Relaxed crystal structures

VCr3Ni3 (P-6m2), relaxed in r2SCAN:
{"group": "P-6m2", "cell": {"a": 4.519, "c": 4.556}, "sites": [["V", "1a", 0, 0, 0], ["Cr", "3k", 0.1649, 0.8351, 0.5], ["Ni", "1c", "1/3", "2/3", 0], ["Ni", "2i", "2/3", "1/3", 0.2443]]}

VCr3Ni3 (I4mm), relaxed in r2SCAN:
{"group": "I4mm", "cell": {"a": 2.519, "c": 26.408}, "sites": [["V", "2a", 0, 0, 0], ["Ni", "2a", 0, 0, 0.5689], ["Cr", "2a", 0, 0, 0.1399], ["Ni", "2a", 0, 0, 0.7097], ["Cr", "2a", 0, 0, 0.2795], ["Cr", "2a", 0, 0, 0.8604], ["Ni", "2a", 0, 0, 0.4308]]}

VCr3Ni3 (P21/m), relaxed in r2SCAN:
{"group": "P2_1/m", "cell": {"a": 4.97, "b": 4.14, "c": 16.069, "beta": 90.48}, "sites": [["V", "2e", 0.2299, 0.25, 0.33], ["V", "2e", 0.251, 0.25, 0.595], ["Cr", "2e", 0.0851, 0.25, 0.0366], ["Cr", "2e", 0.25, 0.25, 0.883], ["Cr", "2e", 0.4298, 0.25, 0.1852], ["Cr", "2e", 0.584, 0.25, 0.0368], ["Cr", "2e", 0.7487, 0.25, 0.8858], ["Cr", "2e", 0.9344, 0.25, 0.1838], ["Ni", "2e", 0.002, 0.25, 0.7281], ["Ni", "2e", 0.4939, 0.25, 0.4579], ["Ni", "2e", 0.5015, 0.25, 0.7292], ["Ni", "2e", 0.731, 0.25, 0.3221], ["Ni", "2e", 0.7527, 0.25, 0.5901], ["Ni", "2e", 0.9927, 0.25, 0.4568]]}

VNi3 (Pmmn), relaxed in r2SCAN:
{"group": "Pmmn", "origin": 2, "cell": {"a": 4.922, "b": 4.066, "c": 4.341}, "sites": [["V", "2a", 0.25, 0.25, 0.6545], ["Ni", "2b", 0.25, 0.75, 0.3318], ["Ni", "4f", 0.0006, 0.25, 0.1628]]}

VCr3Ni3 (Pm), relaxed in r2SCAN:
{"group": "Pm", "cell": {"a": 4.269, "b": 4.118, "c": 18.894, "beta": 89.99}, "sites": [["Ni", "1a", 0.175, 0, 0], ["Ni", "1b", 0.8088, 0.5, -0.0002], ["V", "1a", 0.6528, 0, 0.0676], ["Ni", "1b", 0.3108, 0.5, 0.0644], ["Ni", "1a", 0.1556, 0, 0.1305], ["Ni", "1b", 0.822, 0.5, 0.131], ["Ni", "1a", 0.6617, 0, 0.1968], ["V", "1b", 0.3314, 0.5, 0.1954], ["Ni", "1a", 0.1567, 0, 0.2618], ["Ni", "1b", 0.8236, 0.5, 0.2612], ["V", "1a", 0.6539, 0, 0.3295], ["Ni", "1b", 0.317, 0.5, 0.3251], ["Ni", "1a", 0.1695, 0, 0.3922], ["Ni", "1b", 0.8195, 0.5, 0.393], ["Ni", "1a", 0.6954, 0, 0.4621], ["V", "1b", 0.3033, 0.5, 0.4573], ["Cr", "1a", 0.2314, 0, 0.5376], ["Cr", "1b", 0.7613, 0.5, 0.5373], ["Cr", "1a", 0.7389, 0, 0.613], ["Cr", "1b", 0.2438, 0.5, 0.6138], ["Cr", "1a", 0.2403, 0, 0.6926], ["Cr", "1b", 0.7421, 0.5, 0.6925], ["Cr", "1a", 0.7405, 0, 0.7696], ["Cr", "1b", 0.2428, 0.5, 0.7707], ["Cr", "1a", 0.2361, 0, 0.8496], ["Cr", "1b", 0.747, 0.5, 0.8492], ["Cr", "1a", 0.7188, 0, 0.9232], ["Cr", "1b", 0.27, 0.5, 0.9264]]}

VCr3Ni3 (Cm), relaxed in r2SCAN:
{"group": "Cm", "cell": {"a": 94.065, "b": 4.118, "c": 4.272, "beta": 90}, "sites": [["Ni", "2a", 0, 0, 0.183], ["Ni", "2a", 0.5, 0, 0.8169], ["V", "2a", 0.0135, 0, 0.661], ["Ni", "2a", 0.5129, 0, 0.3188], ["Ni", "2a", 0.0262, 0, 0.1633], ["Ni", "2a", 0.5263, 0, 0.8299], ["Ni", "2a", 0.0395, 0, 0.6681], ["V", "2a", 0.5393, 0, 0.3401], ["Ni", "2a", 0.0526, 0, 0.1623], ["Ni", "2a", 0.5525, 0, 0.833], ["V", "2a", 0.0657, 0, 0.6536], ["Ni", "2a", 0.5656, 0, 0.3284], ["Ni", "2a", 0.0787, 0, 0.1619], ["Ni", "2a", 0.5788, 0, 0.8335], ["Ni", "2a", 0.0919, 0, 0.6675], ["V", "2a", 0.5918, 0, 0.3419], ["Ni", "2a", 0.105, 0, 0.1624], ["Ni", "2a", 0.605, 0, 0.8338], ["V", "2a", 0.1181, 0, 0.6541], ["Ni", "2a", 0.6181, 0, 0.3281], ["Ni", "2a", 0.1312, 0, 0.1624], ["Ni", "2a", 0.6312, 0, 0.8337], ["Ni", "2a", 0.1443, 0, 0.6677], ["V", "2a", 0.6443, 0, 0.3419], ["Ni", "2a", 0.1575, 0, 0.1623], ["Ni", "2a", 0.6574, 0, 0.8336], ["V", "2a", 0.1706, 0, 0.6544], ["Ni", "2a", 0.6706, 0, 0.3285], ["Ni", "2a", 0.1837, 0, 0.1631], ["Ni", "2a", 0.6837, 0, 0.8338], ["Ni", "2a", 0.1968, 0, 0.6694], ["V", "2a", 0.6968, 0, 0.3414], ["Ni", "2a", 0.21, 0, 0.1648], ["Ni", "2a", 0.7099, 0, 0.8322], ["V", "2a", 0.2235, 0, 0.6625], ["Ni", "2a", 0.7227, 0, 0.3252], ["Ni", "2a", 0.2362, 0, 0.1773], ["Ni", "2a", 0.7364, 0, 0.8281], ["Ni", "2a", 0.2502, 0, 0.7024], ["V", "2a", 0.7492, 0, 0.3121], ["Cr", "2a", 0.2653, 0, 0.2389], ["Cr", "2a", 0.7653, 0, 0.7694], ["Cr", "2a", 0.2805, 0, 0.7467], ["Cr", "2a", 0.7806, 0, 0.2513], ["Cr", "2a", 0.2964, 0, 0.248], ["Cr", "2a", 0.7964, 0, 0.7491], ["Cr", "2a", 0.3121, 0, 0.7485], ["Cr", "2a", 0.8121, 0, 0.2489], ["Cr", "2a", 0.3279, 0, 0.2485], ["Cr", "2a", 0.8279, 0, 0.7486], ["Cr", "2a", 0.3436, 0, 0.7484], ["Cr", "2a", 0.8436, 0, 0.2484], ["Cr", "2a", 0.3594, 0, 0.2484], ["Cr", "2a", 0.8594, 0, 0.7484], ["Cr", "2a", 0.3752, 0, 0.7485], ["Cr", "2a", 0.8752, 0, 0.2485], ["Cr", "2a", 0.3909, 0, 0.2486], ["Cr", "2a", 0.8909, 0, 0.7486], ["Cr", "2a", 0.4067, 0, 0.7487], ["Cr", "2a", 0.9067, 0, 0.2487], ["Cr", "2a", 0.4225, 0, 0.2489], ["Cr", "2a", 0.9224, 0, 0.7488], ["Cr", "2a", 0.4382, 0, 0.7494], ["Cr", "2a", 0.9382, 0, 0.2488], ["Cr", "2a", 0.454, 0, 0.2504], ["Cr", "2a", 0.9538, 0, 0.7485], ["Cr", "2a", 0.4698, 0, 0.7548], ["Cr", "2a", 0.9698, 0, 0.2441], ["Cr", "2a", 0.4852, 0, 0.2775], ["Cr", "2a", 0.9846, 0, 0.7266]]}

VNi2 (Cmcm), relaxed in r2SCAN:
{"group": "Cmcm", "cell": {"a": 2.486, "b": 13.124, "c": 4.078}, "sites": [["V", "4c", 0, 0.1126, 0.25], ["Ni", "4c", 0, 0.4468, 0.25], ["Ni", "4c", 0, 0.7801, 0.25]]}

VCr3Ni3 (P21/m), relaxed in r2SCAN:
{"group": "P2_1/m", "cell": {"a": 4.251, "b": 4.104, "c": 19.082, "beta": 90.19}, "sites": [["Ni", "2e", 0.2235, 0.25, 0.7316], ["V", "2e", 0.6795, 0.25, 0.807], ["Ni", "2e", 0.1665, 0.25, 0.8688], ["Ni", "2e", 0.6718, 0.25, 0.9364], ["Ni", "2e", 0.1675, 0.25, -0.0004], ["V", "2e", 0.6621, 0.25, 0.0667], ["Ni", "2e", 0.1742, 0.25, 0.129], ["Ni", "2e", 0.693, 0.25, 0.1972], ["Cr", "2e", 0.2155, 0.25, 0.2702], ["Cr", "2e", 0.7376, 0.25, 0.3453], ["Cr", "2e", 0.2474, 0.25, 0.4233], ["Cr", "2e", 0.7493, 0.25, 0.4997], ["Cr", "2e", 0.2497, 0.25, 0.5788], ["Cr", "2e", 0.7469, 0.25, 0.6539]]}

VCr3Ni3 (Amm2), relaxed in r2SCAN:
{"group": "Amm2", "cell": {"a": 3.88, "b": 3.088, "c": 27.621}, "sites": [["Ni", "2a", 0, 0, -0.003], ["Ni", "2b", 0.5, 0, 0.5], ["V", "2b", 0.5, 0, 0.0656], ["Ni", "2a", 0, 0, 0.5631], ["Ni", "2a", 0, 0, 0.1312], ["Ni", "2b", 0.5, 0, 0.6323], ["Ni", "2b", 0.5, 0, 0.2041], ["V", "2a", 0, 0, 0.6951], ["Cr", "2a", 0, 0, 0.2733], ["Cr", "2b", 0.5, 0, 0.7749], ["Cr", "2b", 0.5, 0, 0.3511], ["Cr", "2a", 0, 0, 0.851], ["Cr", "2a", 0, 0, 0.4282], ["Cr", "2b", 0.5, 0, 0.9272]]}

VCr3Ni3 (P21/m), no spin, relaxed in r2SCAN:
{"group": "P2_1/m", "cell": {"a": 4.858, "b": 4.062, "c": 15.784, "beta": 89.11}, "sites": [["V", "2e", 0.251, 0.25, 0.3243], ["V", "2e", 0.2447, 0.25, 0.5986], ["Cr", "2e", 0.0793, 0.25, 0.0351], ["Cr", "2e", 0.2477, 0.25, 0.8873], ["Cr", "2e", 0.4069, 0.25, 0.1773], ["Cr", "2e", 0.5778, 0.25, 0.035], ["Cr", "2e", 0.7506, 0.25, 0.8901], ["Cr", "2e", 0.9178, 0.25, 0.1754], ["Ni", "2e", -0.0198, 0.25, 0.7369], ["Ni", "2e", 0.5004, 0.25, 0.4569], ["Ni", "2e", 0.4797, 0.25, 0.7391], ["Ni", "2e", 0.7479, 0.25, 0.316], ["Ni", "2e", 0.7449, 0.25, 0.594], ["Ni", "2e", 0.9994, 0.25, 0.4563]]}

VCr3Ni3 (Pm), no spin, relaxed in r2SCAN:
{"group": "Pm", "cell": {"a": 4.183, "b": 4.031, "c": 18.464, "beta": 90.31}, "sites": [["Ni", "1a", 0.175, 0, 0], ["Ni", "1b", 0.8333, 0.5, -0.0004], ["V", "1a", 0.6621, 0, 0.0697], ["Ni", "1b", 0.3273, 0.5, 0.0672], ["Ni", "1a", 0.1716, 0, 0.136], ["Ni", "1b", 0.8353, 0.5, 0.1362], ["Ni", "1a", 0.6807, 0, 0.2044], ["V", "1b", 0.3445, 0.5, 0.2035], ["Ni", "1a", 0.1781, 0, 0.2725], ["Ni", "1b", 0.8383, 0.5, 0.2717], ["V", "1a", 0.6779, 0, 0.3421], ["Ni", "1b", 0.3332, 0.5, 0.3392], ["Ni", "1a", 0.1932, 0, 0.4081], ["Ni", "1b", 0.8381, 0.5, 0.4092], ["Ni", "1a", 0.7155, 0, 0.4795], ["V", "1b", 0.3186, 0.5, 0.4771], ["Cr", "1a", 0.2534, 0, 0.5556], ["Cr", "1b", 0.7768, 0.5, 0.5549], ["Cr", "1a", 0.7495, 0, 0.6273], ["Cr", "1b", 0.2497, 0.5, 0.6272], ["Cr", "1a", 0.2535, 0, 0.7048], ["Cr", "1b", 0.7522, 0.5, 0.7041], ["Cr", "1a", 0.7507, 0, 0.7783], ["Cr", "1b", 0.2507, 0.5, 0.7796], ["Cr", "1a", 0.2509, 0, 0.8551], ["Cr", "1b", 0.7609, 0.5, 0.8546], ["Cr", "1a", 0.6973, 0, 0.9246], ["Cr", "1b", 0.3087, 0.5, 0.9283]]}

VCr3Ni3 (P21/m), relaxed in r2SCAN:
{"group": "P2_1/m", "cell": {"a": 2.513, "b": 4.11, "c": 47.701, "beta": 90.61}, "sites": [["V", "2e", 0.006, 0.25, 0.0306], ["V", "2e", 0.4799, 0.25, 0.8942], ["V", "2e", 0.5318, 0.25, 0.1672], ["Cr", "2e", 0.0231, 0.25, 0.3072], ["Cr", "2e", 0.0146, 0.25, 0.6146], ["Cr", "2e", 0.322, 0.25, 0.4108], ["Cr", "2e", 0.3414, 0.25, 0.5637], ["Cr", "2e", 0.6499, 0.25, 0.3596], ["Cr", "2e", 0.6682, 0.25, 0.5127], ["Cr", "2e", 0.6924, 0.25, 0.665], ["Cr", "2e", 0.9409, 0.25, 0.7579], ["Cr", "2e", 0.995, 0.25, 0.4618], ["Ni", "2e", 0.0234, 0.25, 0.1218], ["Ni", "2e", 0.0402, 0.25, 0.2128], ["Ni", "2e", 0.4239, 0.25, 0.7128], ["Ni", "2e", 0.4617, 0.25, 0.8036], ["Ni", "2e", 0.4974, 0.25, 0.9854], ["Ni", "2e", 0.5147, 0.25, 0.0762], ["Ni", "2e", 0.5521, 0.25, 0.2596], ["Ni", "2e", 0.9712, 0.25, 0.849], ["Ni", "2e", 0.9886, 0.25, 0.9397]]}
